Relaxed point defects in Mg2InSbN4 (Pmn21)

Each is one defect in a periodic cell, named by the atoms that it adds and removes. Nearby atoms may have rearranged, and its site needn't be the most stable one. Unless it was free, the lattice is the bulk crystal's, which may come from another functional.

Mn in place of one Sb atom (In8Mg16MnN32Sb7, charge +2), relaxed in r2SCAN:
64
Lattice="6.8313 5.9434 -5.4865 6.8313 -5.9434 -5.4865 -6.8313 5.9434 -5.4865" pbc="T T T"
Mg 5.117 4.953 -13.711
N 3.398 3.884 -13.172
N 5.038 6.951 -13.057
N 6.83 4.026 -13.006
Mg 1.701 0.998 -10.985
Mg 5.165 1 -10.98
Mg 8.497 1.003 -10.981
Mg 11.96 0.998 -10.985
In 3.414 3.962 -10.979
Sb 6.83 3.986 -11.008
Mg 1.702 6.921 -10.981
Mg 5.113 6.959 -10.982
N -0.001 2.08 -10.393
N 6.83 2.075 -10.395
N -0.001 8.012 -10.428
N 3.428 1.897 -10.269
N 10.232 1.898 -10.269
N 1.605 4.952 -10.274
N 5.227 4.984 -10.339
N 3.423 7.863 -10.246
Sb 3.417 1.955 -8.273
Sb 10.245 1.956 -8.273
In 0 7.939 -8.253
Mg 1.712 -0.991 -8.224
Mg 5.143 -1.015 -8.238
Mg 8.519 -1.014 -8.234
In 0 1.952 -8.241
In 6.831 1.998 -8.221
Mg -1.729 4.957 -8.188
Mg 1.727 4.957 -8.187
Mg 5.127 4.957 -8.244
Sb 3.409 7.906 -8.246
N 3.433 -2.059 -7.687
N -3.415 3.872 -7.668
N 3.413 3.871 -7.669
N 1.793 1.006 -7.57
N 5.019 0.955 -7.613
N 8.643 0.956 -7.612
N -1.802 6.922 -7.567
N 1.802 6.923 -7.567
N 5.048 6.944 -7.611
N 6.831 -1.894 -7.488
N 6.83 4.033 -7.508
N 0 4.007 -7.238
In 3.414 -1.98 -5.494
Sb 6.83 -1.947 -5.49
Mg 1.717 1.016 -5.495
Mg 5.128 0.978 -5.496
In -3.437 3.923 -5.511
In 3.435 3.922 -5.513
Mn 0.001 4 -5.526
Sb 6.83 3.99 -5.513
N -0.001 2.366 -4.998
N -1.414 4.812 -4.953
N 1.413 4.812 -4.952
N 1.601 -0.959 -4.852
N 5.223 -0.992 -4.787
N 3.407 1.919 -4.759
N -5.208 4.968 -4.837
N 5.204 4.969 -4.837
Mg 1.703 -0.986 -2.757
Sb 3.422 1.962 -2.759
In -0.001 2.034 -2.717
N 1.782 1.001 -2.125

Mn in place of one Sb atom (In8Mg16MnN32Sb7, atomic moments summing to 1.9 μB), loosely relaxed in r2SCAN:
64
Lattice="6.8313 5.9434 -5.4865 6.8313 -5.9434 -5.4865 -6.8313 5.9434 -5.4865" pbc="T T T"
Mg 5.113 4.957 -13.724
N 3.399 3.885 -13.168
N 5.021 6.933 -13.069
N 6.831 4.033 -13.009
Mg 1.694 0.999 -10.975
Mg 5.167 0.957 -10.977
Mg 8.494 0.957 -10.977
Mg 11.967 0.999 -10.975
In 3.413 3.962 -10.977
Sb 6.83 3.995 -11.007
Mg 1.704 6.917 -10.977
Mg 5.139 6.988 -10.983
N -0.001 2.073 -10.358
N 6.83 2.082 -10.411
N -0.001 8.005 -10.424
N 3.434 1.898 -10.27
N 10.226 1.898 -10.27
N 1.605 4.949 -10.271
N 5.225 4.989 -10.337
N 3.409 7.852 -10.251
Mg 5.154 -1.016 -8.276
Mg 8.508 -1.016 -8.275
Sb 3.422 1.952 -8.269
Sb 10.239 1.953 -8.269
Sb 3.416 7.904 -8.253
Mg 1.718 -0.987 -8.237
In 0 2.024 -8.166
In 6.83 1.99 -8.235
Mg -1.7 4.942 -8.161
Mg 1.699 4.941 -8.161
Mg 5.122 4.963 -8.237
In 0 7.932 -8.244
N 3.432 -2.059 -7.682
N -3.427 3.868 -7.677
N 3.426 3.868 -7.677
N 1.81 0.989 -7.582
N 5.028 0.956 -7.602
N 8.633 0.957 -7.602
N -1.807 6.932 -7.574
N 1.806 6.932 -7.573
N 5.051 6.95 -7.597
N 6.831 -1.9 -7.474
N 6.831 4.03 -7.516
N -0.001 4.038 -7.322
In 3.416 -1.981 -5.491
Sb 6.831 -1.964 -5.485
Mg 1.691 1.045 -5.496
Mg 5.126 0.974 -5.49
In -3.371 3.941 -5.5
In 3.369 3.941 -5.501
Mn -0.001 4 -5.522
Sb 6.83 3.982 -5.517
N -0.001 2.26 -5.003
N 1.604 -0.954 -4.851
N -1.471 4.865 -4.912
N 1.469 4.865 -4.912
N -5.204 4.953 -4.851
N 5.201 4.953 -4.851
N 5.223 -0.995 -4.785
N 3.421 1.909 -4.764
Mg 1.707 -0.98 -2.75
Sb 3.415 1.961 -2.766
In -0.001 2.051 -2.81
N 1.779 1.007 -2.11

Mn in place of one Sb atom (In8Mg16MnN32Sb7, charge +1, atomic moments summing to 1 μB), loosely relaxed in r2SCAN:
64
Lattice="6.8313 5.9434 -5.4865 6.8313 -5.9434 -5.4865 -6.8313 5.9434 -5.4865" pbc="T T T"
Mg 5.114 4.952 -13.722
N 3.394 3.885 -13.174
N 5.027 6.935 -13.067
N 6.831 4.03 -13.008
Mg 1.696 0.999 -10.978
Mg 5.168 0.981 -10.973
Mg 8.493 0.981 -10.972
Mg 11.965 0.999 -10.978
In 3.412 3.962 -10.98
Sb 6.83 3.99 -11.009
Mg 1.705 6.92 -10.978
Mg 5.127 6.97 -10.99
N -0.001 2.078 -10.37
N 6.83 2.081 -10.401
N -0.001 8.006 -10.423
N 3.433 1.898 -10.271
N 10.228 1.898 -10.27
N 1.604 4.95 -10.272
N 5.226 4.987 -10.339
N 3.421 7.854 -10.246
Mg 5.151 -1.009 -8.256
Mg 8.51 -1.009 -8.255
Sb 3.418 1.952 -8.272
Sb 10.243 1.953 -8.271
Mg 1.716 -0.991 -8.236
In 0 1.989 -8.195
In 6.831 1.996 -8.225
Mg -1.712 4.955 -8.177
Mg 1.71 4.955 -8.177
Mg 5.123 4.962 -8.24
In 0 7.936 -8.245
Sb 3.414 7.904 -8.246
N 3.436 -2.058 -7.687
N -3.415 3.87 -7.675
N 3.414 3.87 -7.676
N 1.804 0.991 -7.581
N 5.024 0.959 -7.606
N 8.638 0.959 -7.605
N -1.805 6.928 -7.565
N 1.805 6.927 -7.564
N 5.051 6.948 -7.601
N 6.831 -1.894 -7.481
N 6.83 4.034 -7.513
N -0.001 4.021 -7.276
In 3.416 -1.981 -5.494
Sb 6.83 -1.957 -5.49
Mg 1.702 1.027 -5.503
Mg 5.125 0.976 -5.492
In -3.4 3.93 -5.507
In 3.398 3.93 -5.508
Mn -0.001 4.001 -5.526
Sb 6.83 3.982 -5.516
N -0.001 2.322 -4.993
N 1.603 -0.956 -4.852
N -1.44 4.833 -4.939
N 1.438 4.833 -4.938
N 5.225 -0.993 -4.786
N 3.409 1.911 -4.76
N -5.205 4.957 -4.848
N 5.202 4.957 -4.848
Mg 1.707 -0.982 -2.753
In -0.001 2.046 -2.767
Sb 3.416 1.96 -2.759
N 1.779 1.004 -2.114

Mn in place of one Sb atom (In8Mg16MnN32Sb7, charge +2), relaxed in HSE06:
64
Lattice="6.8313 5.9434 -5.4865 6.8313 -5.9434 -5.4865 -6.8313 5.9434 -5.4865" pbc="T T T"
Mg 5.118 4.95 -13.711
N 3.397 3.875 -13.166
N 5.033 6.96 -13.065
N 6.831 4.02 -12.991
Mg 1.704 0.998 -10.982
Mg 5.165 1.009 -10.985
Mg 8.496 1.01 -10.985
Mg 11.957 0.998 -10.982
In 3.417 3.955 -10.98
Sb 6.831 3.988 -11.005
Mg 1.701 6.925 -10.98
Mg 5.104 6.955 -10.984
N -0.001 2.093 -10.388
N 6.831 2.089 -10.394
N -0.001 8.024 -10.421
N 3.431 1.904 -10.256
N 10.23 1.905 -10.255
N 1.607 4.94 -10.287
N 5.228 4.973 -10.345
N 3.424 7.869 -10.232
Sb 3.42 1.959 -8.27
Sb 10.243 1.959 -8.27
In -0.001 7.947 -8.255
Mg 1.712 -0.993 -8.224
Mg 5.145 -1.014 -8.228
Mg 8.517 -1.015 -8.227
In -0.001 1.941 -8.245
In 6.831 2.006 -8.225
Mg -1.737 4.961 -8.195
Mg 1.734 4.961 -8.195
Mg 5.13 4.957 -8.242
Sb 3.41 7.91 -8.244
N 3.434 -2.069 -7.68
N -3.414 3.861 -7.664
N 3.412 3.862 -7.664
N 1.797 1.018 -7.579
N 5.019 0.968 -7.62
N 8.642 0.968 -7.62
N -1.806 6.934 -7.577
N 1.804 6.934 -7.577
N 5.044 6.956 -7.618
N 6.831 -1.904 -7.475
N 6.831 4.025 -7.494
N 0 4 -7.226
In 3.413 -1.988 -5.495
Sb 6.83 -1.947 -5.488
Mg 1.726 1.011 -5.497
Mg 5.128 0.981 -5.493
In -3.444 3.91 -5.517
In 3.443 3.909 -5.517
Mn -0.002 3.997 -5.535
Sb 6.831 3.987 -5.511
N -0.001 2.388 -4.998
N -1.401 4.798 -4.964
N 1.398 4.796 -4.965
N 1.602 -0.971 -4.859
N 5.223 -1.003 -4.8
N -5.209 4.957 -4.845
N 5.207 4.957 -4.845
N 3.406 1.926 -4.746
Mg 1.7 -0.987 -2.756
Sb 3.42 1.967 -2.758
In 0 2.036 -2.708
N 1.786 1.012 -2.132

Mn in place of one Sb atom (In8Mg16MnN32Sb7, charge +1, atomic moments summing to 1 μB), loosely relaxed in HSE06:
64
Lattice="6.8313 5.9434 -5.4865 6.8313 -5.9434 -5.4865 -6.8313 5.9434 -5.4865" pbc="T T T"
Mg 5.115 4.951 -13.719
N 3.394 3.875 -13.165
N 5.025 6.947 -13.075
N 6.83 4.021 -12.993
Mg 1.697 0.997 -10.976
Mg 5.168 0.984 -10.978
Mg 8.493 0.984 -10.979
Mg 11.964 0.997 -10.976
Sb -0.001 3.988 -10.965
In 3.416 3.955 -10.979
Sb 6.831 3.993 -11.003
Mg 1.705 6.923 -10.98
Mg 5.124 6.967 -10.99
N -0.001 2.09 -10.365
N 6.831 2.093 -10.404
N -0.001 8.02 -10.422
N 3.434 1.902 -10.26
N 10.227 1.903 -10.26
N 1.607 4.941 -10.284
N 5.227 4.976 -10.342
N 3.422 7.86 -10.237
Sb 3.418 1.957 -8.272
Sb 10.245 1.957 -8.272
In -0.002 7.943 -8.251
Mg 1.714 -0.992 -8.232
Mg 5.154 -1.011 -8.249
Mg 8.507 -1.011 -8.248
In -0.001 1.992 -8.197
In 6.83 2.002 -8.234
Mg -1.713 4.956 -8.181
Mg 1.712 4.956 -8.182
Mg 5.126 4.959 -8.235
Sb 3.418 7.909 -8.249
N 3.435 -2.069 -7.68
N -3.413 3.859 -7.67
N 3.411 3.859 -7.67
N 1.805 1.004 -7.589
N 5.022 0.972 -7.617
N 8.639 0.972 -7.618
N -1.81 6.939 -7.578
N 1.808 6.941 -7.579
N 5.048 6.958 -7.608
N 6.831 -1.905 -7.463
N 6.831 4.022 -7.499
N 0 4.012 -7.263
In 3.414 -1.988 -5.493
Mg 1.706 1.023 -5.504
Mg 5.125 0.98 -5.493
In -3.403 3.92 -5.51
In 3.402 3.92 -5.51
Mn -0.001 4.001 -5.526
Sb 6.83 3.986 -5.513
N 0 2.337 -4.986
N 1.603 -0.968 -4.856
N -1.438 4.821 -4.947
N 1.437 4.82 -4.946
N -5.205 4.945 -4.853
N 5.203 4.945 -4.853
N 5.222 -1.002 -4.797
N 3.407 1.917 -4.75
In -0.001 2.049 -2.763
Sb 3.412 1.965 -2.762
Mg 1.704 -0.984 -2.749
N 1.782 1.015 -2.122

Mn in place of one Sb atom (In8Mg16MnN32Sb7, atomic moments summing to 2 μB), relaxed in HSE06:
64
Lattice="6.8313 5.9434 -5.4865 6.8313 -5.9434 -5.4865 -6.8313 5.9434 -5.4865" pbc="T T T"
Mg 5.114 4.955 -13.722
N 3.399 3.874 -13.16
N 5.02 6.943 -13.076
N 6.831 4.024 -12.995
Mg 1.695 0.999 -10.974
Mg 5.166 0.96 -10.981
Mg 8.495 0.96 -10.981
Mg 11.966 0.999 -10.973
Sb -0.001 3.98 -10.965
In 3.414 3.955 -10.978
Sb 6.831 3.995 -11.005
Mg 1.705 6.92 -10.977
Mg 5.138 6.986 -10.982
N -0.001 2.085 -10.355
N 6.83 2.094 -10.409
N -0.001 8.018 -10.421
N 3.435 1.904 -10.258
N 10.226 1.904 -10.257
N 1.607 4.938 -10.283
N 5.226 4.976 -10.343
N 3.41 7.858 -10.239
Mg 5.156 -1.017 -8.271
Mg 8.506 -1.017 -8.271
Sb 3.42 1.956 -8.268
Sb 10.242 1.956 -8.268
Sb 3.417 7.909 -8.252
Mg 1.716 -0.988 -8.236
In -0.001 2.028 -8.17
In 6.831 1.995 -8.239
Mg -1.701 4.941 -8.163
Mg 1.699 4.942 -8.163
Mg 5.125 4.962 -8.234
In -0.001 7.939 -8.249
N 3.431 -2.069 -7.675
N -3.427 3.857 -7.671
N 3.425 3.857 -7.672
N 1.81 1 -7.591
N 5.026 0.97 -7.612
N 8.636 0.97 -7.612
N -1.81 6.944 -7.585
N 1.808 6.944 -7.586
N 5.047 6.961 -7.605
N 6.831 -1.91 -7.46
N 6.831 4.02 -7.503
N -0.001 4.03 -7.314
In 3.415 -1.988 -5.492
Mg 1.692 1.043 -5.496
Mg 5.125 0.977 -5.491
In -3.374 3.933 -5.503
In 3.372 3.933 -5.503
Mn -0.001 4 -5.521
Sb 6.83 3.982 -5.515
N -0.001 2.268 -4.996
N 1.604 -0.967 -4.857
N -5.206 4.941 -4.858
N -1.474 4.857 -4.919
N 1.473 4.857 -4.919
N 5.204 4.941 -4.858
N 5.222 -1.005 -4.796
N 3.419 1.915 -4.753
Sb 3.413 1.966 -2.767
In -0.001 2.054 -2.808
Mg 1.705 -0.981 -2.748
N 1.783 1.018 -2.119
